Relaxed structures: Fm-3m Pt(111) on P63/mmc CuS(0001)

7 cells of Pt(111) on 4 of CuS(0001), with [3-1-2] along [11-20]; the film is strained by +2.0% and +2.0% in the plane and −2.4% along its normal. The learned potential PET-MAD placed the film on the substrate, for up to three pairs of terminations. DFT then relaxed up to 6 Å on each side of the interface, with the rest of the substrate held and the rest of the film rigid, and the same atoms of each slab alone.

The interface (Cu24Pt42S24), relaxed in r2SCAN+rVV10:
90
Lattice="7.5099 0 0 -3.755 6.5038 0 0 0 40.32" pbc="T T F"
S 1.871 1.079 6.572
S 5.627 1.079 6.572
Cu -0.006 2.163 6.557
Cu 3.749 2.163 6.557
S -0.006 4.331 6.572
S 3.749 4.331 6.572
Cu -1.883 5.415 6.557
Cu 1.872 5.415 6.557
Cu 1.881 1.081 8.848
Cu 5.636 1.081 8.848
Cu 0.003 4.333 8.848
Cu 3.758 4.333 8.848
S -1.876 3.248 9.588
S 1.879 3.248 9.588
S -3.753 6.5 9.588
S 0.002 6.5 9.588
S 0 0 11.685
S 3.755 0 11.685
S -1.878 3.252 11.685
S 1.877 3.252 11.685
Cu 0 2.168 12.38
Cu 3.755 2.168 12.38
Cu -1.877 5.42 12.38
Cu 1.878 5.42 12.38
Cu 1.878 1.084 14.704
Cu 5.632 1.084 14.704
S 0 2.168 14.704
S 3.755 2.168 14.704
Cu 0 4.336 14.704
Cu 3.755 4.336 14.704
S -1.877 5.42 14.704
S 1.878 5.42 14.704
Cu 0.001 2.146 17.034
Cu 3.692 2.205 17.034
Cu -1.929 5.41 17.031
Cu 1.793 5.375 17.034
S 3.694 0.022 17.676
S 5.618 3.237 17.677
S 3.684 6.468 17.677
S 1.831 3.244 17.828
S 3.64 0.141 19.784
S -1.757 3.222 19.783
S 3.606 6.361 19.785
S 1.836 3.243 19.96
Cu 1.581 0.932 20.644
Cu 5.579 1.073 20.629
Cu 3.959 4.186 20.649
Cu -0.043 4.609 20.647
Pt -1.937 5.405 22.636
Pt -0.29 0.778 22.675
Pt 5.001 2.638 22.678
Pt 0.746 6.294 22.675
Pt 2.43 1.715 22.823
Pt 0.192 3.464 22.821
Pt 2.826 4.523 22.818
Pt 5.581 1.068 24.919
Pt 2.913 0.108 24.972
Pt 0.763 1.983 25.013
Pt 3.447 2.943 25.014
Pt -1.427 3.862 24.973
Pt 1.271 4.786 25.012
Pt 3.992 5.742 24.969
Pt 1.303 0.446 27.186
Pt 3.984 1.371 27.17
Pt -0.865 2.303 27.17
Pt 1.829 3.238 27.197
Pt 4.509 4.177 27.187
Pt -0.326 5.088 27.186
Pt 2.367 6.037 27.17
Pt -0.314 0.76 29.363
Pt 2.368 1.69 29.363
Pt 5.05 2.619 29.363
Pt 0.222 3.548 29.363
Pt 2.904 4.477 29.363
Pt -1.923 5.406 29.363
Pt 0.759 6.335 29.363
Pt 2.904 0.142 31.555
Pt 5.586 1.071 31.555
Pt 0.758 2.001 31.555
Pt 3.44 2.93 31.555
Pt -1.388 3.859 31.555
Pt 1.294 4.788 31.555
Pt 3.976 5.717 31.555
Pt 1.292 0.454 33.786
Pt 3.974 1.383 33.786
Pt -0.854 2.312 33.786
Pt 1.828 3.241 33.786
Pt 4.51 4.17 33.786
Pt -0.318 5.099 33.786
Pt 2.364 6.028 33.786

The strained slab of Fm-3m Pt(111) alone (Pt42), relaxed in r2SCAN+rVV10:
42
Lattice="7.5099 0 0 -3.755 6.5038 0 0 0 25.6" pbc="T T F"
Pt -0.327 0.756 7.301
Pt 2.355 1.685 7.301
Pt 5.037 2.615 7.301
Pt 0.21 3.544 7.301
Pt 2.892 4.473 7.301
Pt -1.936 5.402 7.301
Pt 0.746 6.331 7.301
Pt 2.895 0.138 9.535
Pt 5.577 1.067 9.535
Pt 0.749 1.996 9.535
Pt 3.431 2.925 9.535
Pt -1.397 3.854 9.535
Pt 1.285 4.783 9.535
Pt 3.968 5.713 9.535
Pt 1.283 0.447 11.717
Pt 3.965 1.377 11.717
Pt -0.863 2.306 11.717
Pt 1.82 3.235 11.717
Pt 4.502 4.164 11.717
Pt -0.326 5.093 11.717
Pt 2.356 6.022 11.717
Pt -0.325 0.756 13.896
Pt 2.357 1.685 13.896
Pt 5.039 2.614 13.896
Pt 0.211 3.543 13.896
Pt 2.893 4.472 13.896
Pt -1.935 5.401 13.896
Pt 0.747 6.33 13.896
Pt 2.892 0.138 16.088
Pt 5.574 1.067 16.088
Pt 0.747 1.996 16.088
Pt 3.429 2.925 16.088
Pt -1.399 3.854 16.088
Pt 1.283 4.783 16.088
Pt 3.965 5.712 16.088
Pt 1.28 0.449 18.319
Pt 3.962 1.378 18.319
Pt -0.865 2.307 18.319
Pt 1.817 3.236 18.319
Pt 4.499 4.165 18.319
Pt -0.329 5.094 18.319
Pt 2.353 6.023 18.319

The interface (Cu24Pt42S24), relaxed in r2SCAN+rVV10:
90
Lattice="7.5099 0 0 -3.755 6.5038 0 0 0 40.32" pbc="T T F"
Cu -0.025 2.156 6.736
Cu 3.73 2.156 6.736
Cu -1.903 5.407 6.736
Cu 1.852 5.407 6.736
S 1.853 3.238 6.934
S 5.609 3.238 6.934
S -0.024 6.49 6.934
S 3.731 6.49 6.934
S 3.732 0.001 9.12
S 7.487 0.001 9.12
S 1.854 3.253 9.12
S 5.609 3.253 9.12
Cu 1.853 1.084 9.808
Cu 5.608 1.084 9.808
Cu -0.024 4.336 9.808
Cu 3.731 4.336 9.808
S 1.878 1.084 12.116
S 5.632 1.084 12.116
Cu 0 2.168 12.116
Cu 3.755 2.168 12.116
S 0 4.336 12.116
S 3.755 4.336 12.116
Cu -1.877 5.42 12.116
Cu 1.878 5.42 12.116
Cu 1.878 1.084 14.439
Cu 5.632 1.084 14.439
Cu 0 4.336 14.439
Cu 3.755 4.336 14.439
S 0 0 15.134
S 3.755 0 15.134
S -1.878 3.252 15.134
S 1.877 3.252 15.134
S 7.439 0.036 17.244
S 3.701 0.054 17.229
S 1.826 3.287 17.239
S 5.592 3.304 17.243
Cu -0.053 2.212 17.948
Cu 3.708 2.236 17.912
Cu -1.947 5.505 17.912
Cu 1.773 5.451 17.927
Cu 3.951 3.746 20.124
Cu 0.634 4.29 20.138
S -1.522 4.737 20.099
S 2.47 5.415 20.131
S 3.898 1.572 20.156
S 0.546 2.04 20.241
Cu 1.939 0.362 20.295
Cu 6.06 1.175 20.258
Pt -1.053 4.861 22.424
Pt 1.742 5.706 22.394
Pt 3.356 1.158 22.457
Pt 1.086 2.922 22.451
Pt 0.607 0.163 22.601
Pt 5.948 2.067 22.637
Pt 3.816 3.885 22.654
Pt 0.069 6.046 24.646
Pt 2.134 4.161 24.731
Pt 6.484 0.423 24.778
Pt 1.694 1.417 24.761
Pt 4.349 2.32 24.832
Pt -0.5 3.286 24.775
Pt -2.601 5.133 24.812
Pt 0.578 4.511 26.941
Pt 4.883 0.754 26.958
Pt 0.051 1.7 26.962
Pt 2.723 2.65 26.969
Pt 5.423 3.571 26.986
Pt 3.266 5.408 26.962
Pt -1.528 6.371 26.958
Pt 0.596 0.167 29.149
Pt 3.278 1.096 29.149
Pt 5.96 2.025 29.149
Pt 1.132 2.954 29.149
Pt 3.814 3.883 29.149
Pt -1.014 4.812 29.149
Pt 1.668 5.742 29.149
Pt 6.495 0.478 31.341
Pt 1.667 1.407 31.341
Pt 4.35 2.336 31.341
Pt -0.478 3.265 31.341
Pt 2.204 4.194 31.341
Pt -2.624 5.123 31.341
Pt 0.058 6.053 31.341
Pt 4.883 0.789 33.572
Pt 0.055 1.718 33.572
Pt 2.737 2.647 33.572
Pt 5.42 3.576 33.572
Pt 0.592 4.505 33.572
Pt 3.274 5.435 33.572
Pt -1.554 6.364 33.572
